Relaxed structures from a DFT study of SiHF adsorbed on Si-terminated C54-TiSi2(111) precovered with 17.6 Si per nm²

They can include metastable forms and reference structures, such as a clean host or a free molecule. Learned potentials proposed many of the starting structures, and made any amorphous part.

A slab (FHSi73Ti24), relaxed in rev-vdW-DF2 with the first 30 atoms held:
99
Lattice="11.8869 0 0 -3.2621 11.4608 0 0 0 25" pbc="T T F"
Si 0.07 2.651 6
Si 6.014 2.651 6
Si 2.945 6.471 6
Si 8.889 6.471 6
Si -0.123 10.292 6
Si 5.82 10.292 6
Si 3.042 1.896 6.934
Si 8.986 1.896 6.934
Si -0.026 5.716 6.934
Si 5.917 5.716 6.934
Si 2.849 9.536 6.934
Si 8.792 9.536 6.934
Ti 5.072 0.384 7.256
Ti 11.016 0.384 7.256
Ti 2.004 4.204 7.256
Ti 7.947 4.204 7.256
Ti -1.065 8.024 7.256
Ti 4.879 8.024 7.256
Ti -0.968 3.448 8.19
Ti 4.975 3.448 8.19
Ti 1.907 7.269 8.19
Ti 7.85 7.269 8.19
Ti -1.162 11.089 8.19
Ti 4.782 11.089 8.19
Si 1.062 1.936 8.512
Si 7.005 1.936 8.512
Si 3.937 5.757 8.512
Si 9.88 5.757 8.512
Si 0.868 9.577 8.512
Si 6.812 9.577 8.512
Si 3.981 1.216 9.412
Si 9.968 1.205 9.429
Si 0.942 5.032 9.416
Si 6.849 5.011 9.428
Si -2.124 8.841 9.413
Si 3.781 8.851 9.435
Si 8.837 3.463 9.706
Si -0.169 7.276 9.661
Si 5.747 7.291 9.68
Si 2.697 11.116 9.696
Si 8.66 11.086 9.698
Si 2.914 3.477 9.76
Si 5.877 2.656 10.61
Si 8.841 6.476 10.646
Si -0.224 10.299 10.607
Si 5.729 10.318 10.646
Si 0.052 2.743 10.67
Si 2.91 6.542 10.661
Ti 7.745 8.774 10.937
Ti 7.957 1.192 11.013
Ti -1.064 4.987 10.985
Ti 2.05 1.146 11.057
Ti 4.872 4.952 11.089
Ti 1.794 8.812 11.134
Ti 4.895 0.313 11.934
Ti 10.912 0.403 11.947
Si 6.817 6.478 11.944
Ti -1.181 8.025 11.891
Ti 7.781 4.138 11.985
Si 0.853 6.521 11.986
Ti 4.821 7.992 12.013
Si 9.89 2.767 12.058
Ti 1.953 4.247 12.053
Si -2.223 10.324 12.083
Si 3.752 10.389 12.063
Si 3.982 2.68 12.279
Si 0.856 2.092 13.005
Si 6.668 1.848 13.081
Si 6.777 9.705 13.067
Si 8.519 7.992 13.209
Si 3.729 5.937 13.265
Si 0.541 9.578 13.27
Si 8.79 0.484 13.391
Si -1.202 5.819 13.398
Si 2.675 0.364 13.587
Si 5.606 4.117 13.578
Si 2.793 8.395 13.576
Si 0.964 5.61 14.238
Si 7.723 5.839 14.151
Si 9.185 3.622 14.323
Si -2.914 11.168 14.285
Si 10.73 1.646 14.48
Si 4.019 10.385 14.515
Si 5.594 6.718 14.638
Si 3.418 3.416 14.796
Si 1.037 3.404 14.943
Si -1.591 7.743 14.861
Si 5.836 8.962 15.147
Si 6.173 0.868 15.244
Si 7.03 3.086 15.309
Si 8.245 9.175 15.394
Si 3.868 1.184 15.468
Si 2.092 7.216 15.519
Si 0.346 8.921 15.574
Si 9.543 5.559 15.732
Si 3.905 5.592 15.847
Si -0.059 10.892 16.903
H -1.496 10.94 17.326
F 0.831 10.829 18.259

A slab (FHSi73Ti24), relaxed in rev-vdW-DF2 with the first 30 atoms held:
99
Lattice="11.8869 0 0 -3.2621 11.4608 0 0 0 25" pbc="T T F"
Si 0.07 2.651 6
Si 6.014 2.651 6
Si 2.945 6.471 6
Si 8.889 6.471 6
Si -0.123 10.292 6
Si 5.82 10.292 6
Si 3.042 1.896 6.934
Si 8.986 1.896 6.934
Si -0.026 5.716 6.934
Si 5.917 5.716 6.934
Si 2.849 9.536 6.934
Si 8.792 9.536 6.934
Ti 5.072 0.384 7.256
Ti 11.016 0.384 7.256
Ti 2.004 4.204 7.256
Ti 7.947 4.204 7.256
Ti -1.065 8.024 7.256
Ti 4.879 8.024 7.256
Ti -0.968 3.448 8.19
Ti 4.975 3.448 8.19
Ti 1.907 7.269 8.19
Ti 7.85 7.269 8.19
Ti -1.162 11.089 8.19
Ti 4.782 11.089 8.19
Si 1.062 1.936 8.512
Si 7.005 1.936 8.512
Si 3.937 5.757 8.512
Si 9.88 5.757 8.512
Si 0.868 9.577 8.512
Si 6.812 9.577 8.512
Si 4 1.192 9.421
Si 9.947 1.201 9.43
Si 0.937 5.044 9.42
Si 6.875 5.021 9.434
Si -2.13 8.83 9.425
Si 3.8 8.846 9.431
Si 2.89 3.44 9.615
Si -0.142 7.277 9.705
Si 5.764 7.275 9.687
Si 2.716 11.113 9.734
Si 8.648 11.073 9.704
Si 8.851 3.479 9.752
Si -0.021 2.689 10.616
Si 2.823 6.502 10.604
Si 8.819 6.494 10.642
Si -0.233 10.312 10.626
Si 5.971 2.698 10.651
Si 5.702 10.299 10.676
Ti 1.991 1.163 11.03
Ti 4.886 4.993 11.047
Ti 1.794 8.845 11.038
Ti 7.748 8.781 11.027
Ti 7.985 1.171 11.086
Ti -1.014 5.009 11.09
Ti 1.918 4.202 11.798
Ti -1.149 8.007 11.914
Ti 4.734 7.963 11.932
Ti 4.882 0.394 11.965
Ti 10.949 0.368 11.976
Si 3.928 2.735 11.961
Si 9.906 2.737 12.119
Ti 7.807 4.183 12.082
Si 6.802 6.555 12.085
Si -2.204 10.302 12.111
Si 3.731 10.369 12.222
Si 0.982 6.591 12.269
Si 0.881 2.187 13.107
Si 3.554 5.827 13.147
Si 6.609 9.589 13.142
Si 6.852 1.831 13.215
Si 9.891 5.861 13.237
Si 0.566 9.637 13.246
Si 8.597 8.123 13.432
Si 2.664 8.219 13.369
Si 2.692 0.394 13.501
Si 8.871 0.386 13.478
Si 5.566 4.186 13.486
Si 0.123 4.577 13.536
Si 4.336 1.941 14.323
Si 9.37 3.507 14.405
Si 2.629 3.658 14.39
Si 7.574 5.96 14.379
Si -2.635 11.038 14.423
Si 10.887 1.392 14.518
Si 5.37 6.973 14.488
Si -0.727 7.61 14.566
Si 3.804 10.467 14.695
Si 1.523 6.783 15.019
Si 7.135 3.385 15.133
Si 5.746 9.133 15.316
Si 1.724 9.197 15.383
Si 6.23 1.173 15.536
Si 0.408 3.226 15.49
Si -2.503 8.968 15.505
Si 3.567 5.551 15.656
Si 9.714 5.583 15.674
Si 7.497 9.064 16.924
F 7.306 7.741 17.846
H 7.587 10.228 17.86

A slab (FHSi73Ti24), relaxed in rev-vdW-DF2 with the first 30 atoms held:
99
Lattice="11.8869 0 0 -3.2621 11.4608 0 0 0 25" pbc="T T F"
Si 0.07 2.651 6
Si 6.014 2.651 6
Si 2.945 6.471 6
Si 8.889 6.471 6
Si -0.123 10.292 6
Si 5.82 10.292 6
Si 3.042 1.896 6.934
Si 8.986 1.896 6.934
Si -0.026 5.716 6.934
Si 5.917 5.716 6.934
Si 2.849 9.536 6.934
Si 8.792 9.536 6.934
Ti 5.072 0.384 7.256
Ti 11.016 0.384 7.256
Ti 2.004 4.204 7.256
Ti 7.947 4.204 7.256
Ti -1.065 8.024 7.256
Ti 4.879 8.024 7.256
Ti -0.968 3.448 8.19
Ti 4.975 3.448 8.19
Ti 1.907 7.269 8.19
Ti 7.85 7.269 8.19
Ti -1.162 11.089 8.19
Ti 4.782 11.089 8.19
Si 1.062 1.936 8.512
Si 7.005 1.936 8.512
Si 3.937 5.757 8.512
Si 9.88 5.757 8.512
Si 0.868 9.577 8.512
Si 6.812 9.577 8.512
Si 3.996 1.206 9.403
Si 9.961 1.214 9.424
Si 0.929 5.045 9.427
Si 6.853 5.021 9.421
Si -2.137 8.839 9.41
Si 3.788 8.859 9.425
Si 2.884 3.469 9.694
Si 8.854 3.483 9.727
Si -0.161 7.287 9.686
Si 5.746 7.282 9.681
Si 2.704 11.129 9.698
Si 8.646 11.082 9.695
Si 2.911 6.544 10.611
Si 8.842 6.485 10.62
Si -0.223 10.288 10.608
Si 5.706 10.313 10.643
Si 0.008 2.737 10.659
Si 5.955 2.689 10.652
Ti 2.001 1.104 10.975
Ti 7.978 1.188 11.03
Ti 7.728 8.764 10.952
Ti -1.012 5.025 11.12
Ti 4.882 4.957 11.069
Ti 1.807 8.843 11.089
Ti 4.881 0.372 11.914
Ti -1.189 8.003 11.907
Ti 10.891 0.376 11.966
Si 3.874 2.684 11.992
Ti 1.922 4.224 11.989
Si 6.81 6.509 11.971
Si 0.951 6.6 12.022
Ti 4.78 7.991 12.005
Si 9.9 2.734 12.128
Ti 7.865 4.193 12.05
Si -2.234 10.287 12.075
Si 3.717 10.415 12.113
Si 0.869 2.011 12.952
Si 6.685 9.692 13.043
Si 6.804 1.906 13.111
Si 3.507 5.962 13.151
Si 0.516 9.606 13.22
Si 8.529 8.059 13.259
Si 9.935 5.862 13.354
Si 2.571 0.283 13.526
Si 8.766 0.455 13.467
Si 2.717 8.423 13.534
Si 5.799 4.163 13.675
Si 0.284 5.267 13.921
Si 4.39 1.515 14.33
Si 7.52 5.875 14.275
Si -2.971 11.124 14.305
Si 3.21 3.63 14.397
Si 10.74 1.637 14.48
Si 9.057 3.421 14.501
Si 5.321 6.756 14.556
Si 3.832 10.47 14.571
Si 0.898 3.255 14.928
Si 1.67 6.898 15.086
Si -1.713 7.791 15.134
Si 5.675 8.977 15.104
Si 6.895 2.702 15.351
Si 8.126 9.157 15.438
Si 0.382 8.869 15.51
Si 9.349 5.523 15.773
Si 3.601 5.599 15.788
Si 5.837 0.531 15.927
Si 0.986 10.608 17.063
H -0.251 11.381 17.414
F 1.532 9.947 18.442

A slab (FHSi73Ti24), relaxed in rev-vdW-DF2 with the first 30 atoms held:
99
Lattice="11.8869 0 0 -3.2621 11.4608 0 0 0 25" pbc="T T F"
Si 0.07 2.651 6
Si 6.014 2.651 6
Si 2.945 6.471 6
Si 8.889 6.471 6
Si -0.123 10.292 6
Si 5.82 10.292 6
Si 3.042 1.896 6.934
Si 8.986 1.896 6.934
Si -0.026 5.716 6.934
Si 5.917 5.716 6.934
Si 2.849 9.536 6.934
Si 8.792 9.536 6.934
Ti 5.072 0.384 7.256
Ti 11.016 0.384 7.256
Ti 2.004 4.204 7.256
Ti 7.947 4.204 7.256
Ti -1.065 8.024 7.256
Ti 4.879 8.024 7.256
Ti -0.968 3.448 8.19
Ti 4.975 3.448 8.19
Ti 1.907 7.269 8.19
Ti 7.85 7.269 8.19
Ti -1.162 11.089 8.19
Ti 4.782 11.089 8.19
Si 1.062 1.936 8.512
Si 7.005 1.936 8.512
Si 3.937 5.757 8.512
Si 9.88 5.757 8.512
Si 0.868 9.577 8.512
Si 6.812 9.577 8.512
Si 4 1.192 9.42
Si 9.947 1.202 9.43
Si 0.937 5.044 9.42
Si 6.875 5.021 9.434
Si -2.13 8.83 9.425
Si 3.8 8.846 9.431
Si 2.89 3.44 9.614
Si -0.142 7.277 9.705
Si 5.764 7.276 9.688
Si 2.715 11.113 9.735
Si 8.648 11.073 9.702
Si 8.85 3.479 9.751
Si -0.021 2.689 10.614
Si 2.823 6.502 10.605
Si 8.82 6.496 10.643
Si -0.234 10.312 10.627
Si 5.971 2.697 10.651
Si 5.702 10.299 10.676
Ti 1.992 1.163 11.026
Ti 4.885 4.992 11.047
Ti 1.794 8.844 11.038
Ti 7.749 8.783 11.031
Ti 7.986 1.171 11.085
Ti -1.015 5.01 11.09
Ti 1.918 4.201 11.799
Ti -1.149 8.008 11.914
Ti 4.734 7.962 11.936
Ti 4.882 0.393 11.969
Ti 10.947 0.371 11.97
Si 3.928 2.734 11.959
Si 9.906 2.739 12.117
Ti 7.806 4.184 12.083
Si 6.801 6.554 12.086
Si -2.206 10.305 12.113
Si 3.732 10.368 12.221
Si 0.98 6.59 12.269
Si 0.878 2.184 13.101
Si 3.553 5.826 13.148
Si 6.611 9.594 13.143
Si 6.852 1.829 13.213
Si 9.891 5.863 13.236
Si 0.566 9.636 13.248
Si 8.598 8.125 13.435
Si 2.661 8.217 13.368
Si 2.692 0.396 13.499
Si 8.874 0.389 13.478
Si 5.562 4.181 13.485
Si 0.12 4.572 13.533
Si 4.334 1.947 14.324
Si 9.376 3.5 14.404
Si 2.621 3.657 14.392
Si 7.578 5.95 14.374
Si -2.625 11.031 14.428
Si 10.899 1.381 14.519
Si 5.372 6.96 14.488
Si -0.729 7.614 14.564
Si 3.804 10.467 14.694
Si 1.52 6.785 15.021
Si 7.14 3.381 15.127
Si 5.741 9.121 15.31
Si 1.727 9.198 15.383
Si 6.229 1.173 15.531
Si 0.399 3.228 15.494
Si -2.508 8.959 15.514
Si 3.559 5.549 15.658
Si 9.716 5.576 15.672
Si 7.475 9 16.927
H 7.298 7.81 17.818
F 7.57 10.293 17.903

A slab (FHSi73Ti24), relaxed in rev-vdW-DF2 with the first 30 atoms held:
99
Lattice="11.8869 0 0 -3.2621 11.4608 0 0 0 25" pbc="T T F"
Si 0.07 2.651 6
Si 6.014 2.651 6
Si 2.945 6.471 6
Si 8.889 6.471 6
Si -0.123 10.292 6
Si 5.82 10.292 6
Si 3.042 1.896 6.934
Si 8.986 1.896 6.934
Si -0.026 5.716 6.934
Si 5.917 5.716 6.934
Si 2.849 9.536 6.934
Si 8.792 9.536 6.934
Ti 5.072 0.384 7.256
Ti 11.016 0.384 7.256
Ti 2.004 4.204 7.256
Ti 7.947 4.204 7.256
Ti -1.065 8.024 7.256
Ti 4.879 8.024 7.256
Ti -0.968 3.448 8.19
Ti 4.975 3.448 8.19
Ti 1.907 7.269 8.19
Ti 7.85 7.269 8.19
Ti -1.162 11.089 8.19
Ti 4.782 11.089 8.19
Si 1.062 1.936 8.512
Si 7.005 1.936 8.512
Si 3.937 5.757 8.512
Si 9.88 5.757 8.512
Si 0.868 9.577 8.512
Si 6.812 9.577 8.512
Si 4.004 1.207 9.407
Si 9.951 1.202 9.433
Si 0.951 5.037 9.419
Si 6.851 5.027 9.426
Si -2.135 8.831 9.412
Si 3.792 8.852 9.432
Si 2.899 3.468 9.681
Si 8.837 3.462 9.712
Si -0.154 7.272 9.688
Si 5.744 7.284 9.706
Si 2.71 11.125 9.695
Si 8.652 11.078 9.697
Si 2.89 6.538 10.615
Si 8.805 6.496 10.591
Si -0.215 10.286 10.61
Si 0.006 2.688 10.655
Si 5.962 2.724 10.661
Si 5.709 10.315 10.67
Ti 2.014 1.108 10.986
Ti -1.044 4.963 11.001
Ti 7.724 8.766 10.959
Ti 7.959 1.185 11.051
Ti 4.88 5.003 11.078
Ti 1.802 8.838 11.1
Ti 4.896 0.384 11.902
Si 3.903 2.674 11.943
Ti -1.145 8.002 11.911
Ti 10.932 0.387 11.966
Ti 1.987 4.225 11.982
Ti 7.795 4.209 11.994
Ti 4.739 7.992 12.05
Si 9.863 2.76 12.118
Si 0.907 6.542 12.103
Si 6.817 6.575 12.059
Si -2.217 10.277 12.09
Si 3.705 10.429 12.142
Si 0.929 2.002 12.996
Si 9.701 5.859 13.007
Si 6.751 9.683 13.079
Si 6.826 1.945 13.176
Si 0.45 9.64 13.215
Si 3.239 6.138 13.324
Si 8.671 8.133 13.327
Si 8.852 0.471 13.461
Si -0.057 4.794 13.499
Si 2.652 0.346 13.554
Si 2.655 8.537 13.582
Si 6.049 4.159 13.98
Si 3.478 3.702 14.28
Si 4.578 1.483 14.354
Si 7.704 5.931 14.364
Si 5.399 6.737 14.432
Si -0.359 7.046 14.407
Si -2.897 10.996 14.363
Si 10.912 1.519 14.506
Si 9.435 3.46 14.498
Si 4.06 10.472 14.583
Si 1.122 3.343 14.903
Si 5.766 8.917 15.112
Si 7.356 2.776 15.399
Si 1.832 7.045 15.424
Si 8.197 9.016 15.494
Si 9.822 5.616 15.56
Si 1.189 9.346 15.562
Si 3.795 5.579 15.798
Si 2.364 11.426 15.91
Si 6.811 1.432 17.277
F 8.122 0.789 17.982
H 6.048 2.159 18.338
